Relaxed point defects in La3Ga5HfO14 (P321)

Each is one defect in a periodic cell, named by the atoms that it adds and removes. Nearby atoms may have rearranged, and its site needn't be the most stable one. Unless it was free, the lattice is the bulk crystal's, which may come from another functional.

One interstitial Li atom (Ga15Hf3La9LiO42, charge +1), loosely relaxed in r2SCAN:
70
Lattice="8.2974 0 -5.1604 -4.1487 7.1857 -5.1604 4.1487 7.1857 5.1604" pbc="T T T"
Ga 5.031 8.972 -7.886
Ga 2.181 7.222 -7.819
Ga 4.983 5.336 -7.707
O 6.696 9.104 -6.857
O 1.154 8.391 -6.766
O 4.627 3.877 -6.647
O 2.971 6.158 -6.522
O 5.736 6.512 -6.452
O 4.002 8.885 -6.342
La -0.522 7.259 -5.443
La 6.539 3.069 -5.267
La 2.458 4.053 -5.278
La 6.527 11.247 -5.328
Hf 4.171 7.202 -5.187
La 2.347 10.25 -5.248
La 7.756 7.249 -5.132
O 4.195 2.385 -4.283
O 0.05 9.621 -4.296
O 8.265 9.582 -4.245
O 3.83 5.554 -3.955
O -2.503 7.774 -4.003
O 2.796 8.175 -3.984
O 7.968 12.743 -3.968
O 5.706 7.738 -3.924
O 7.297 1.144 -3.814
O 9.206 3.444 -3.524
O 0.913 3.453 -3.51
O 6.624 4.788 -3.546
O 9.093 6.336 -3.464
O 5.061 10.558 -3.526
O 2.5 11.938 -3.508
O 4.982 13.493 -3.547
O -1.773 4.674 -3.447
O 0.39 6.513 -3.26
Ga -0.08 4.783 -2.693
Ga 8.288 4.84 -2.727
Ga 4.195 12 -2.749
Ga 5.122 5.418 -2.626
Li -1.391 7.245 -2.637
Ga 2.008 7.278 -2.576
Ga 5.22 8.943 -2.597
Ga 4.199 2.42 -2.491
Ga -0.003 9.614 -2.493
Ga 8.316 9.539 -2.444
O 2.606 2.066 -1.591
O 4.684 3.944 -1.56
O 0.455 11.146 -1.562
O 9.406 8.374 -1.507
O 1.084 8.475 -1.482
O 6.727 9.222 -1.536
O -0.183 1.614 -1.29
O 2.774 6.211 -1.277
O 11.148 6.186 -1.261
O 5.646 6.568 -1.276
O 3.925 8.875 -1.284
O 1.58 13.687 -1.27
O 0.004 4.728 -0.874
O 8.293 4.816 -0.909
O 4.244 12.065 -0.92
La 2.431 4.096 -0.134
Hf 4.121 7.222 -0.056
La 7.675 7.219 -0.101
La 2.318 10.285 -0.115
Hf 0.069 14.335 -0.071
O 3.837 5.594 1.208
O 5.684 7.768 1.208
O 2.875 8.309 1.21
Ga 5.131 5.406 2.517
Ga 5.221 8.986 2.52
Ga 2.162 7.268 2.573
